Relaxed structures from a DFT study of WF4 adsorbed on Si-terminated tetragonal WSi2(112)

They can include metastable forms and reference structures, such as a clean host or a free molecule. Learned potentials proposed many of the starting structures, and made any amorphous part.

A slab (F4Si60W25), relaxed in rev-vdW-DF2 with the first 48 atoms held:
89
Lattice="12.8777 0 0 -3.2607 9.6582 0 0 0 25" pbc="T T F"
Si 3.079 3.092 6
Si 9.518 3.092 6
Si -0.154 6.311 6
Si 6.285 6.311 6
Si 3.051 9.531 6
Si 9.49 9.531 6
Si 5.51 2.3 6.67
Si 11.949 2.3 6.67
Si 2.276 5.519 6.67
Si 8.715 5.519 6.67
Si -0.957 8.739 6.67
Si 5.482 8.739 6.67
W 1.479 1.485 7.322
W 7.918 1.485 7.322
W 4.685 4.705 7.322
W 11.124 4.705 7.322
W 1.451 7.924 7.322
W 7.89 7.924 7.322
Si 3.887 0.671 7.973
Si 10.326 0.671 7.973
Si 0.654 3.89 7.973
Si 7.093 3.89 7.973
Si 3.86 7.109 7.973
Si 10.299 7.109 7.973
Si 3.085 3.098 8.643
Si 9.524 3.098 8.643
Si -0.148 6.317 8.643
Si 6.29 6.317 8.643
Si 3.057 9.537 8.643
Si 9.496 9.537 8.643
W 5.493 2.283 9.294
W 11.932 2.283 9.294
W 2.26 5.503 9.294
W 8.699 5.503 9.294
W -0.973 8.722 9.294
W 5.465 8.722 9.294
Si 1.462 1.468 9.946
Si 7.901 1.468 9.946
Si 4.668 4.688 9.946
Si 11.107 4.688 9.946
Si 1.435 7.907 9.946
Si 7.874 7.907 9.946
Si 3.893 0.676 10.616
Si 10.332 0.676 10.616
Si 0.66 3.896 10.616
Si 7.099 3.896 10.616
Si 3.866 7.115 10.616
Si 10.304 7.115 10.616
W 3.083 3.08 11.266
W 9.52 3.069 11.296
W -0.164 6.312 11.271
W 6.285 6.321 11.28
W 3.049 9.524 11.262
W 9.477 9.529 11.286
Si 5.498 2.299 11.872
Si 11.938 2.311 11.895
Si 2.275 5.516 11.864
Si 8.719 5.513 11.886
Si -0.966 8.732 11.88
Si 5.474 8.735 11.921
Si 7.881 1.448 12.732
Si 1.498 1.462 12.702
Si 1.433 7.882 12.742
Si 7.874 7.888 12.731
Si 4.664 4.661 12.76
Si 11.127 4.658 12.781
W 0.707 3.923 13.149
W 3.914 0.701 13.182
W 7.119 3.921 13.169
W 3.874 7.133 13.171
W 10.327 7.139 13.19
W 10.354 0.734 13.332
Si 3.09 3.042 13.893
Si 9.504 3.104 13.897
Si -0.15 6.228 13.894
Si 6.296 6.223 13.883
Si 3.05 9.47 13.869
Si 9.505 9.451 13.867
Si 2.472 5.422 14.346
Si 5.749 2.192 14.369
Si 8.925 5.438 14.412
Si -0.67 8.584 14.378
Si -0.344 2.108 14.509
Si 5.633 8.43 14.518
W 9.807 0.716 15.821
F 7.984 1.125 16.108
F -0.21 2.092 16.128
F 7.82 9.305 16.638
F 10.088 2.232 16.944

A slab (F4Si60W25), relaxed in rev-vdW-DF2 with the first 48 atoms held:
89
Lattice="12.8777 0 0 -3.2607 9.6582 0 0 0 25" pbc="T T F"
Si 3.079 3.092 6
Si 9.518 3.092 6
Si -0.154 6.311 6
Si 6.285 6.311 6
Si 3.051 9.531 6
Si 9.49 9.531 6
Si 5.51 2.3 6.67
Si 11.949 2.3 6.67
Si 2.276 5.519 6.67
Si 8.715 5.519 6.67
Si -0.957 8.739 6.67
Si 5.482 8.739 6.67
W 1.479 1.485 7.322
W 7.918 1.485 7.322
W 4.685 4.705 7.322
W 11.124 4.705 7.322
W 1.451 7.924 7.322
W 7.89 7.924 7.322
Si 3.887 0.671 7.973
Si 10.326 0.671 7.973
Si 0.654 3.89 7.973
Si 7.093 3.89 7.973
Si 3.86 7.109 7.973
Si 10.299 7.109 7.973
Si 3.085 3.098 8.643
Si 9.524 3.098 8.643
Si -0.148 6.317 8.643
Si 6.29 6.317 8.643
Si 3.057 9.537 8.643
Si 9.496 9.537 8.643
W 5.493 2.283 9.294
W 11.932 2.283 9.294
W 2.26 5.503 9.294
W 8.699 5.503 9.294
W -0.973 8.722 9.294
W 5.465 8.722 9.294
Si 1.462 1.468 9.946
Si 7.901 1.468 9.946
Si 4.668 4.688 9.946
Si 11.107 4.688 9.946
Si 1.435 7.907 9.946
Si 7.874 7.907 9.946
Si 3.893 0.676 10.616
Si 10.332 0.676 10.616
Si 0.66 3.896 10.616
Si 7.099 3.896 10.616
Si 3.866 7.115 10.616
Si 10.304 7.115 10.616
W 9.482 9.521 11.239
W 3.064 3.078 11.293
W 9.526 3.091 11.285
W -0.154 6.318 11.288
W 6.277 6.305 11.273
W 3.053 9.53 11.272
Si 5.495 2.297 11.868
Si 11.95 2.283 11.865
Si 2.263 5.521 11.867
Si 8.708 5.511 11.87
Si -0.97 8.734 11.867
Si 5.473 8.744 11.87
Si 1.45 1.446 12.657
Si 7.873 7.881 12.695
Si 7.906 1.453 12.779
Si 4.672 4.679 12.769
Si 11.134 4.675 12.763
Si 1.428 7.917 12.783
W 3.896 0.728 13.188
W 10.377 0.691 13.181
W 0.705 3.897 13.188
W 7.124 3.925 13.185
W 10.315 7.138 13.168
W 3.889 7.16 13.177
Si 9.535 3.06 13.896
Si -0.145 6.297 13.911
Si 6.287 6.259 13.898
Si 3.05 9.501 13.898
Si 3.098 3.065 14.042
Si 9.362 9.361 14.074
Si 5.673 2.248 14.345
Si 12.125 2.208 14.342
Si 2.473 5.47 14.323
Si -0.98 8.812 14.344
Si 8.896 5.464 14.363
Si 5.737 8.62 14.359
W 1.431 1.35 15.405
F 2.903 2.811 15.842
F 9.453 9.438 15.828
F 2.279 0.452 16.887
F 0.544 2.225 16.884

A slab (F4Si60W25), relaxed in rev-vdW-DF2 with the first 48 atoms held:
89
Lattice="12.8777 0 0 -3.2607 9.6582 0 0 0 25" pbc="T T F"
Si 3.079 3.092 6
Si 9.518 3.092 6
Si -0.154 6.311 6
Si 6.285 6.311 6
Si 3.051 9.531 6
Si 9.49 9.531 6
Si 5.51 2.3 6.67
Si 11.949 2.3 6.67
Si 2.276 5.519 6.67
Si 8.715 5.519 6.67
Si -0.957 8.739 6.67
Si 5.482 8.739 6.67
W 1.479 1.485 7.322
W 7.918 1.485 7.322
W 4.685 4.705 7.322
W 11.124 4.705 7.322
W 1.451 7.924 7.322
W 7.89 7.924 7.322
Si 3.887 0.671 7.973
Si 10.326 0.671 7.973
Si 0.654 3.89 7.973
Si 7.093 3.89 7.973
Si 3.86 7.109 7.973
Si 10.299 7.109 7.973
Si 3.085 3.098 8.643
Si 9.524 3.098 8.643
Si -0.148 6.317 8.643
Si 6.29 6.317 8.643
Si 3.057 9.537 8.643
Si 9.496 9.537 8.643
W 5.493 2.283 9.294
W 11.932 2.283 9.294
W 2.26 5.503 9.294
W 8.699 5.503 9.294
W -0.973 8.722 9.294
W 5.465 8.722 9.294
Si 1.462 1.468 9.946
Si 7.901 1.468 9.946
Si 4.668 4.688 9.946
Si 11.107 4.688 9.946
Si 1.435 7.907 9.946
Si 7.874 7.907 9.946
Si 3.893 0.676 10.616
Si 10.332 0.676 10.616
Si 0.66 3.896 10.616
Si 7.099 3.896 10.616
Si 3.866 7.115 10.616
Si 10.304 7.115 10.616
W 3.08 3.088 11.265
W 9.513 3.094 11.271
W -0.147 6.31 11.287
W 6.277 6.306 11.303
W 3.046 9.54 11.258
W 9.488 9.526 11.27
Si 5.502 2.293 11.887
Si 11.941 2.293 11.876
Si 2.27 5.508 11.887
Si 8.713 5.508 11.89
Si -0.953 8.727 11.873
Si 5.473 8.745 11.874
Si 4.661 4.694 12.615
Si 1.452 1.464 12.742
Si 7.89 7.932 12.734
Si 7.872 1.474 12.8
Si 11.094 4.68 12.777
Si 1.431 7.893 12.773
W 3.928 0.695 13.179
W 10.35 0.72 13.174
W 0.682 3.892 13.161
W 7.062 3.929 13.213
W 3.912 7.113 13.161
W 10.341 7.14 13.182
Si 3.092 3.108 13.9
Si 9.472 3.101 13.895
Si -0.171 6.295 13.9
Si 6.322 6.376 13.935
Si 3.037 9.481 13.85
Si 9.45 9.526 13.894
Si 11.972 2.389 14.387
Si 2.221 5.555 14.398
Si 8.738 5.62 14.396
Si 5.529 8.822 14.379
Si -1.011 8.936 14.363
Si 5.576 2.233 14.562
W 4.645 4.901 15.231
F 5.809 1.787 16.102
F 4.41 6.461 16.347
F 6.19 4.577 16.358
F 3.756 3.889 16.64

A slab (F4Si60W25), relaxed in rev-vdW-DF2 with the first 48 atoms held:
89
Lattice="12.8777 0 0 -3.2607 9.6582 0 0 0 25" pbc="T T F"
Si 3.079 3.092 6
Si 9.518 3.092 6
Si -0.154 6.311 6
Si 6.285 6.311 6
Si 3.051 9.531 6
Si 9.49 9.531 6
Si 5.51 2.3 6.67
Si 11.949 2.3 6.67
Si 2.276 5.519 6.67
Si 8.715 5.519 6.67
Si -0.957 8.739 6.67
Si 5.482 8.739 6.67
W 1.479 1.485 7.322
W 7.918 1.485 7.322
W 4.685 4.705 7.322
W 11.124 4.705 7.322
W 1.451 7.924 7.322
W 7.89 7.924 7.322
Si 3.887 0.671 7.973
Si 10.326 0.671 7.973
Si 0.654 3.89 7.973
Si 7.093 3.89 7.973
Si 3.86 7.109 7.973
Si 10.299 7.109 7.973
Si 3.085 3.098 8.643
Si 9.524 3.098 8.643
Si -0.148 6.317 8.643
Si 6.29 6.317 8.643
Si 3.057 9.537 8.643
Si 9.496 9.537 8.643
W 5.493 2.283 9.294
W 11.932 2.283 9.294
W 2.26 5.503 9.294
W 8.699 5.503 9.294
W -0.973 8.722 9.294
W 5.465 8.722 9.294
Si 1.462 1.468 9.946
Si 7.901 1.468 9.946
Si 4.668 4.688 9.946
Si 11.107 4.688 9.946
Si 1.435 7.907 9.946
Si 7.874 7.907 9.946
Si 3.893 0.676 10.616
Si 10.332 0.676 10.616
Si 0.66 3.896 10.616
Si 7.099 3.896 10.616
Si 3.866 7.115 10.616
Si 10.304 7.115 10.616
W 3.078 3.091 11.267
W 9.516 3.09 11.284
W -0.157 6.307 11.283
W 6.28 6.307 11.275
W 3.048 9.522 11.271
W 9.494 9.538 11.301
Si 5.505 2.3 11.872
Si 11.939 2.297 11.877
Si 2.276 5.519 11.872
Si 8.698 5.511 11.873
Si -0.962 8.735 11.856
Si 5.466 8.734 11.876
Si 1.491 1.488 12.695
Si 11.116 4.682 12.736
Si 7.853 7.864 12.728
Si 7.896 1.453 12.779
Si 4.662 4.667 12.765
Si 1.44 7.892 12.762
W 3.905 0.689 13.177
W 10.36 0.702 13.181
W 0.679 3.928 13.168
W 7.12 3.918 13.189
W 3.882 7.138 13.18
W 10.331 7.139 13.164
Si 3.063 3.038 13.899
Si 9.534 3.04 13.902
Si -0.156 6.281 13.908
Si 6.278 6.26 13.899
Si 9.397 9.396 13.943
Si 3.046 9.492 13.888
Si -0.737 2.215 14.399
Si 5.632 2.249 14.361
Si 8.968 5.41 14.36
Si 2.424 5.454 14.358
Si -0.821 8.678 14.401
Si 5.654 8.672 14.376
F -1.412 8.954 16.033
W 0.094 0.708 16.249
F 1.606 1.77 16.533
F 8.925 8.788 16.904
F 11.759 1.708 17.279

A slab (F4Si60W25), relaxed in rev-vdW-DF2 with the first 48 atoms held:
89
Lattice="12.8777 0 0 -3.2607 9.6582 0 0 0 25" pbc="T T F"
Si 3.079 3.092 6
Si 9.518 3.092 6
Si -0.154 6.311 6
Si 6.285 6.311 6
Si 3.051 9.531 6
Si 9.49 9.531 6
Si 5.51 2.3 6.67
Si 11.949 2.3 6.67
Si 2.276 5.519 6.67
Si 8.715 5.519 6.67
Si -0.957 8.739 6.67
Si 5.482 8.739 6.67
W 1.479 1.485 7.322
W 7.918 1.485 7.322
W 4.685 4.705 7.322
W 11.124 4.705 7.322
W 1.451 7.924 7.322
W 7.89 7.924 7.322
Si 3.887 0.671 7.973
Si 10.326 0.671 7.973
Si 0.654 3.89 7.973
Si 7.093 3.89 7.973
Si 3.86 7.109 7.973
Si 10.299 7.109 7.973
Si 3.085 3.098 8.643
Si 9.524 3.098 8.643
Si -0.148 6.317 8.643
Si 6.29 6.317 8.643
Si 3.057 9.537 8.643
Si 9.496 9.537 8.643
W 5.493 2.283 9.294
W 11.932 2.283 9.294
W 2.26 5.503 9.294
W 8.699 5.503 9.294
W -0.973 8.722 9.294
W 5.465 8.722 9.294
Si 1.462 1.468 9.946
Si 7.901 1.468 9.946
Si 4.668 4.688 9.946
Si 11.107 4.688 9.946
Si 1.435 7.907 9.946
Si 7.874 7.907 9.946
Si 3.893 0.676 10.616
Si 10.332 0.676 10.616
Si 0.66 3.896 10.616
Si 7.099 3.896 10.616
Si 3.866 7.115 10.616
Si 10.304 7.115 10.616
W 3.082 3.087 11.27
W 9.518 3.076 11.283
W -0.163 6.319 11.265
W 6.276 6.312 11.261
W 3.058 9.532 11.282
W 9.466 9.526 11.296
Si 5.508 2.292 11.88
Si 11.968 2.284 11.893
Si 2.27 5.524 11.864
Si 8.711 5.505 11.873
Si 5.476 8.733 11.92
Si -0.97 8.751 11.885
Si 7.884 1.467 12.737
Si 4.644 4.686 12.733
Si 11.1 4.715 12.703
Si 1.412 7.907 12.748
Si 7.857 7.894 12.729
Si 1.429 1.482 12.829
W 3.91 0.709 13.184
W 7.126 3.916 13.184
W 0.689 3.95 13.152
W 3.88 7.129 13.174
W 10.333 7.122 13.167
W 10.395 0.694 13.329
Si 3.011 3.095 13.889
Si 9.444 3.099 13.867
Si -0.184 6.313 13.883
Si 6.215 6.315 13.862
Si 9.544 9.506 13.911
Si 2.957 9.551 13.889
Si 5.381 2.558 14.387
Si 2.242 5.649 14.352
Si 8.574 5.797 14.365
Si -0.903 8.789 14.409
Si 11.762 2.86 14.503
Si 5.168 8.911 14.515
W 10.39 0.137 15.815
F 11.755 2.989 16.123
F 7.515 7.966 16.106
F 9.338 1.423 16.637
F 11.914 0.407 16.93

A slab (F4Si60W25), relaxed in rev-vdW-DF2 with the first 48 atoms held:
89
Lattice="12.8777 0 0 -3.2607 9.6582 0 0 0 25" pbc="T T F"
Si 3.079 3.092 6
Si 9.518 3.092 6
Si -0.154 6.311 6
Si 6.285 6.311 6
Si 3.051 9.531 6
Si 9.49 9.531 6
Si 5.51 2.3 6.67
Si 11.949 2.3 6.67
Si 2.276 5.519 6.67
Si 8.715 5.519 6.67
Si -0.957 8.739 6.67
Si 5.482 8.739 6.67
W 1.479 1.485 7.322
W 7.918 1.485 7.322
W 4.685 4.705 7.322
W 11.124 4.705 7.322
W 1.451 7.924 7.322
W 7.89 7.924 7.322
Si 3.887 0.671 7.973
Si 10.326 0.671 7.973
Si 0.654 3.89 7.973
Si 7.093 3.89 7.973
Si 3.86 7.109 7.973
Si 10.299 7.109 7.973
Si 3.085 3.098 8.643
Si 9.524 3.098 8.643
Si -0.148 6.317 8.643
Si 6.29 6.317 8.643
Si 3.057 9.537 8.643
Si 9.496 9.537 8.643
W 5.493 2.283 9.294
W 11.932 2.283 9.294
W 2.26 5.503 9.294
W 8.699 5.503 9.294
W -0.973 8.722 9.294
W 5.465 8.722 9.294
Si 1.462 1.468 9.946
Si 7.901 1.468 9.946
Si 4.668 4.688 9.946
Si 11.107 4.688 9.946
Si 1.435 7.907 9.946
Si 7.874 7.907 9.946
Si 3.893 0.676 10.616
Si 10.332 0.676 10.616
Si 0.66 3.896 10.616
Si 7.099 3.896 10.616
Si 3.866 7.115 10.616
Si 10.304 7.115 10.616
W 3.08 3.101 11.28
W 9.508 3.093 11.271
W -0.157 6.304 11.262
W 6.271 6.31 11.286
W 3.053 9.508 11.295
W 9.494 9.519 11.265
Si 5.513 2.293 11.886
Si 11.947 2.296 11.864
Si 2.269 5.515 11.921
Si 8.706 5.512 11.88
Si -0.968 8.737 11.872
Si 5.472 8.75 11.895
Si 4.668 4.668 12.731
Si 11.105 4.662 12.742
Si 1.415 7.887 12.732
Si 7.909 7.902 12.703
Si 1.458 1.442 12.76
Si 7.922 1.439 12.781
W 10.379 0.704 13.149
W 3.914 0.701 13.168
W 0.669 3.914 13.171
W 7.122 3.92 13.19
W 10.325 7.14 13.182
W 3.887 7.173 13.333
Si 3.091 3.002 13.882
Si 9.522 3.008 13.895
Si 6.3 6.232 13.867
Si -0.156 6.25 13.869
Si 3.037 9.543 13.896
Si 9.502 9.48 13.893
Si -0.734 2.203 14.346
Si 5.72 2.218 14.412
Si 9.002 5.364 14.378
Si -0.717 8.631 14.369
Si 2.43 5.208 14.518
Si 6.063 8.548 14.507
W 3.338 7.153 15.822
F 1.512 7.551 16.108
F 6.187 8.535 16.127
F 4.614 6.089 16.642
F 3.605 8.678 16.936
